Relaxed surfaces of Ca3Si2Li4N6 (C2/c)

Miller indices refer to the conventional cell with roughly a = 5.9 Å, b = 9.9 Å, c = 11.4 Å, beta = 91.9°. A slab's termination, or an adsorbate's site, needn't be the most stable one. Unless it was free, the lattice is the bulk crystal's, which may come from another functional.

A (10-1) slab (24 Ca, 32 Li, 48 N and 16 Si atoms), relaxed in r2SCAN+rVV10:
120
Lattice="9.943 0 0 0 12.54 0 0 0 24.598" pbc="T T F"
Li 6.425 2.149 7.566
Li 0.175 2.271 7.642
Li 8.489 8.419 7.566
Li 4.796 8.541 7.642
Si 3.303 2.374 8.033
Ca 3.376 5.278 7.971
Si 1.669 8.644 8.033
Ca 1.595 11.548 7.971
N 4.773 3.227 8.07
N 1.867 3.289 8.08
N 0.199 9.497 8.07
N 3.105 9.559 8.08
Ca 6.598 4.876 8.286
Ca 9.939 5.086 8.267
Ca 8.317 11.146 8.286
Ca 4.975 11.356 8.267
N 3.298 0.702 8.41
N 1.674 6.972 8.41
N 8.303 3.093 8.463
N 6.611 9.363 8.463
N 6.831 0.515 8.627
N 9.754 0.524 8.621
N 5.161 6.794 8.621
N 8.083 6.785 8.627
Si 8.285 1.388 9.029
Si 6.63 7.658 9.029
Li 1.497 1.51 9.3
Li 5.123 1.487 9.257
Li 3.475 7.78 9.3
Li 9.791 7.757 9.257
Li 5.034 3.548 10.195
Li 1.625 3.567 10.153
Si 8.303 3.571 10.239
Li 3.347 9.837 10.153
Si 6.611 9.841 10.239
Li 9.88 9.818 10.195
N 9.761 4.471 10.611
N 5.154 10.741 10.611
N 6.85 4.442 10.674
N 8.064 10.712 10.674
N 8.306 1.857 10.833
N 6.608 8.127 10.833
Ca 1.638 6.198 10.921
Ca 3.334 12.468 10.921
Ca 6.588 0.043 11.018
Ca 4.977 6.214 10.967
Ca 8.327 6.313 11.018
Ca 9.938 12.484 10.967
N 3.334 4.385 11.129
N 1.637 10.655 11.129
N 1.862 1.822 11.267
N 4.789 1.801 11.291
N 0.182 8.071 11.291
N 3.109 8.092 11.267
Si 3.318 2.672 11.693
Li 0.129 2.754 11.74
Si 1.654 8.942 11.693
Li 4.843 9.024 11.74
Li 6.554 2.776 11.777
Li 8.361 9.046 11.777
Li 6.554 4.736 12.821
Li 8.361 11.006 12.821
Li 0.129 4.758 12.858
Si 3.318 4.84 12.905
Li 4.843 11.028 12.858
Si 1.654 11.11 12.905
N 1.862 5.69 13.331
N 4.789 5.711 13.307
N 0.182 11.981 13.307
N 3.109 11.96 13.331
N 3.334 3.127 13.469
N 1.637 9.397 13.469
Ca 8.327 1.199 13.58
Ca 4.977 1.298 13.631
Ca 6.588 7.469 13.58
Ca 9.938 7.568 13.631
Ca 1.638 1.314 13.677
Ca 3.334 7.584 13.677
N 8.306 5.655 13.765
N 6.608 11.925 13.765
N 6.85 3.07 13.924
N 8.064 9.34 13.924
N 9.761 3.041 13.987
N 5.154 9.311 13.987
Li 1.625 3.945 14.445
Si 8.303 3.941 14.359
Li 5.034 3.964 14.403
Li 3.347 10.215 14.445
Si 6.611 10.211 14.359
Li 9.88 10.234 14.403
Li 1.497 6.002 15.298
Li 5.123 6.025 15.341
Li 3.475 12.272 15.298
Li 9.791 12.295 15.341
Si 8.285 6.124 15.569
Si 6.63 12.394 15.569
N 5.161 0.718 15.977
N 8.083 0.727 15.971
N 6.831 6.997 15.971
N 9.754 6.988 15.977
N 8.303 4.419 16.135
N 6.611 10.689 16.135
N 1.674 0.54 16.188
N 3.298 6.81 16.188
Ca 9.939 2.426 16.331
Ca 6.598 2.636 16.312
Ca 4.975 8.696 16.331
Ca 8.317 8.906 16.312
N 1.867 4.223 16.518
N 4.773 4.285 16.528
N 3.105 10.493 16.518
N 0.199 10.555 16.528
Ca 3.376 2.234 16.627
Si 3.303 5.138 16.565
Ca 1.595 8.504 16.627
Si 1.669 11.408 16.565
Li 0.175 5.241 16.956
Li 6.425 5.363 17.032
Li 4.796 11.511 16.956
Li 8.489 11.633 17.032
